Relaxed crystal structures

InCl3 (C2/m), relaxed in PBE:
{"group": "C2/m", "cell": {"a": 6.588, "b": 11.409, "c": 7.167, "beta": 106.97}, "sites": [["In", "4g", 0, 0.1666, 0], ["Cl", "4i", 0.2049, 0, 0.2134], ["Cl", "8j", 0.2489, 0.3188, 0.213]]}

ZnIn2Br4 (P21), relaxed in PBE:
{"group": "P2_1", "cell": {"a": 7.518, "b": 7.863, "c": 9.496, "beta": 107.88}, "sites": [["In", "2a", 0.2265, 0.72, 0.5414], ["In", "2a", 0.2666, 0.8593, 0.0761], ["Zn", "2a", 0.2225, 0.29, 0.288], ["Br", "2a", 0.3985, 0.3401, 0.5473], ["Br", "2a", 0.4363, 0.2422, 0.1431], ["Br", "2a", 1.019, 0.5357, 0.2054], ["Br", "2a", 0.0242, 1.0383, 0.2557]]}

ZnIn2Cl4 (P21), relaxed in PBE:
{"group": "P2_1", "cell": {"a": 7.209, "b": 7.543, "c": 9.256, "beta": 108.34}, "sites": [["In", "2a", 0.2174, 0.72, 0.5378], ["In", "2a", 0.2717, 0.8573, 0.0758], ["Zn", "2a", 0.2266, 0.2927, 0.285], ["Cl", "2a", 0.3984, 0.3495, 0.5353], ["Cl", "2a", 0.4435, 0.2411, 0.1535], ["Cl", "2a", 0.0263, 0.5319, 0.1986], ["Cl", "2a", 0.0343, 0.045, 0.2537]]}

InCl3 (Cmc21), relaxed in PBE:
{"group": "Cmc2_1", "cell": {"a": 11.407, "b": 6.588, "c": 13.758}, "sites": [["In", "8b", 0.1667, 0.154, 0.25], ["Cl", "4a", 0, 0.2913, 0.3563], ["Cl", "4a", 0, 0.0167, 0.1437], ["Cl", "8b", 0.3188, 0.3352, 0.3562], ["Cl", "8b", 0.3187, 0.9726, 0.1438]]}

BeIn2Cl4 (P21), relaxed in PBE:
{"group": "P2_1", "cell": {"a": 6.829, "b": 6.972, "c": 9.387, "beta": 109}, "sites": [["In", "2a", 0.2197, 0.73, 0.5346], ["In", "2a", 0.2763, 0.808, 0.0708], ["Be", "2a", 0.2032, 0.2695, 0.2786], ["Cl", "2a", 0.3455, 0.2905, 0.5058], ["Cl", "2a", 0.4161, 0.2488, 0.1697], ["Cl", "2a", 0.0187, 0.5049, 0.2069], ["Cl", "2a", 0.0154, 0.0346, 0.2278]]}

YIn3Cl6 (R3), relaxed in PBE:
{"group": "R3", "cell": {"a": 7.819, "c": 19.958}, "sites": [["Y", "3a", 0, 0, 0], ["In", "3a", 0, 0, 0.51], ["In", "3a", 0, 0, 0.3018], ["In", "3a", 0, 0, 0.7946], ["Cl", "9b", 0.2564, 0.3104, 0.0692], ["Cl", "9b", 0.7474, 0.7217, 0.9148]]}

LuIn3Cl6 (R3), relaxed in PBE:
{"group": "R3", "cell": {"a": 7.782, "c": 19.807}, "sites": [["Lu", "3a", 0, 0, 0], ["In", "3a", 0, 0, 0.5103], ["In", "3a", 0, 0, 0.302], ["In", "3a", 0, 0, 0.7943], ["Cl", "9b", 0.2511, 0.3049, 0.0693], ["Cl", "9b", 0.7513, 0.7221, 0.9163]]}

MgIn2Cl4 (I-42d), relaxed in PBE:
{"group": "I-42d", "cell": {"a": 8.703, "c": 12.217}, "sites": [["Mg", "4a", 0, 0, 0], ["In", "8d", 0.5372, 0.25, 0.125], ["Cl", "16e", 0.2233, 0.0077, 0.112]]}
